Relaxed surfaces of KCuO2 (Pmmm)

Miller indices refer to the conventional cell with roughly a = 2.8 Å, b = 3.6 Å, c = 5.6 Å. A slab's termination, or an adsorbate's site, needn't be the most stable one. Unless it was free, the lattice is the bulk crystal's, which may come from another functional.

A (010) slab (8 Cu, 8 K and 16 O atoms), relaxed in r2SCAN+U:
32
Lattice="5.53 0 0 2.765 5.6284 0 0 0 29.9929" pbc="T T F"
K 0 0 8.094
O 1.364 1.612 9.59
O 4.166 1.612 9.59
Cu 2.765 2.795 9.608
Cu 5.53 2.833 9.608
O 4.129 4.017 9.59
O 6.931 4.017 9.59
K 2.765 0 11.25
K 0 0 11.504
O 1.383 1.603 13.192
O 4.147 1.603 13.192
Cu 2.765 2.813 13.193
Cu 5.53 2.815 13.193
O 4.148 4.025 13.192
O 6.912 4.025 13.192
K 2.765 0 14.941
K 0 0 15.052
O 1.382 1.603 16.8
O 4.148 1.603 16.8
Cu 2.765 2.815 16.8
Cu 5.53 2.813 16.8
O 4.147 4.025 16.8
O 6.913 4.025 16.8
K 2.765 0 18.489
K 0 0 18.743
O 1.401 1.612 20.403
O 4.129 1.612 20.403
Cu 2.765 2.833 20.385
Cu 5.53 2.795 20.385
O 4.166 4.017 20.403
O 6.894 4.017 20.403
K 2.765 0 21.899

A (010) slab (4 Cu, 4 K and 8 O atoms), relaxed in r2SCAN+U with the first 8 atoms held:
16
Lattice="2.765 0 0 0 5.6284 0 0 0 28.1888" pbc="T T F"
O 1.382 1.603 11.388
Cu 0 2.814 11.388
O 1.382 4.026 11.388
K 0 0 13.192
O 1.382 1.603 14.996
Cu 0 2.814 14.996
O 1.382 4.026 14.996
K 0 0 16.801
O 1.382 1.642 7.929
Cu 0 2.814 7.867
O 1.382 3.986 7.929
K 0 0 9.49
Cu 0 2.814 18.72
O 1.382 1.565 18.762
O 1.382 4.063 18.762
K 0 0 20.182

A (021) slab (14 Cu, 14 K and 28 O atoms), relaxed in r2SCAN+U with the first 22 atoms held:
56
Lattice="5.53 0 0 0 11.821 0 0 0 27.5861" pbc="T T F"
O 1.382 5.486 11.705
O 4.147 5.486 11.705
Cu 0 4.332 12.075
Cu 2.765 4.332 12.075
O 1.382 3.178 12.445
O 4.147 3.178 12.445
K 0 7.563 12.934
K 2.765 7.563 12.934
O 1.382 0.126 13.423
O 4.147 0.126 13.423
Cu 0 10.793 13.793
Cu 2.765 10.793 13.793
O 1.382 9.639 14.163
O 4.147 9.639 14.163
K 0 2.203 14.652
K 2.765 2.203 14.652
O 1.382 6.587 15.141
O 4.147 6.587 15.141
Cu 0 5.433 15.511
Cu 2.765 5.433 15.511
O 1.382 4.28 15.881
O 4.147 4.28 15.881
K 0 0.19 7.995
O 1.389 4.515 8.405
O 4.141 4.515 8.405
Cu 2.765 3.332 8.657
Cu 0 3.354 8.677
O 1.37 2.167 8.963
O 4.159 2.167 8.963
K 0 6.379 9.563
K 2.765 6.376 9.566
O 1.368 10.81 9.966
O 4.162 10.81 9.966
Cu 0 9.649 10.313
Cu 2.765 9.662 10.286
O 1.39 8.48 10.605
O 4.14 8.48 10.605
K 2.765 1.077 10.971
K 0 1.136 11.28
K 2.765 8.63 16.306
K 0 8.688 16.615
O 1.375 1.285 16.981
O 4.155 1.285 16.981
Cu 0 0.103 17.3
Cu 2.765 0.116 17.273
O 1.397 10.776 17.621
O 4.133 10.776 17.621
K 0 3.389 18.02
K 2.765 3.386 18.023
O 1.394 7.599 18.623
O 4.135 7.599 18.623
Cu 0 6.434 18.93
Cu 2.765 6.411 18.909
O 1.376 5.25 19.181
O 4.154 5.25 19.181
K 2.765 9.575 19.591

A (001) slab (6 Cu, 6 K and 12 O atoms), relaxed in r2SCAN+U:
24
Lattice="4.5458 0 0 1.1822 4.3894 0 0 0 32.4452" pbc="T T F"
K 0 0 8.164
O 2.273 0 9.383
O 0.591 2.195 9.383
Cu 1.468 1.125 10.592
Cu 4.26 3.264 10.592
O 2.273 0 11.804
O 0.591 2.195 11.804
K 0 0 13.388
K 2.864 2.195 13.427
O 2.273 0 15.011
O 0.591 2.195 15.011
Cu 1.432 1.097 16.223
Cu 4.296 3.292 16.223
O 2.273 0 17.434
O 0.591 2.195 17.434
K 0 0 19.018
K 2.864 2.195 19.058
O 2.273 0 20.641
O 0.591 2.195 20.641
Cu 1.396 1.07 21.853
Cu 4.332 3.32 21.853
O 2.273 0 23.062
O 0.591 2.195 23.062
K 2.864 2.195 24.281

A (011) slab (5 Cu, 5 K and 10 O atoms), relaxed in r2SCAN+U:
20
Lattice="2.765 0 0 0 6.6857 0 0 0 29.0183" pbc="T T F"
O 1.382 6.393 8.02
K 0 1.874 8.532
Cu 0 5.28 8.46
O 1.382 4.155 8.939
O 1.382 1.607 10.897
Cu 0 0.564 11.511
K 0 3.908 11.457
O 1.382 6.205 12.123
O 1.382 3.525 13.863
Cu 0 2.499 14.509
K 0 5.842 14.509
O 1.382 1.473 15.155
O 1.382 5.479 16.895
Cu 0 4.435 17.507
K 0 1.09 17.562
O 1.382 3.391 18.121
O 1.382 0.843 20.079
K 0 3.125 20.487
Cu 0 6.404 20.559
O 1.382 5.291 20.998
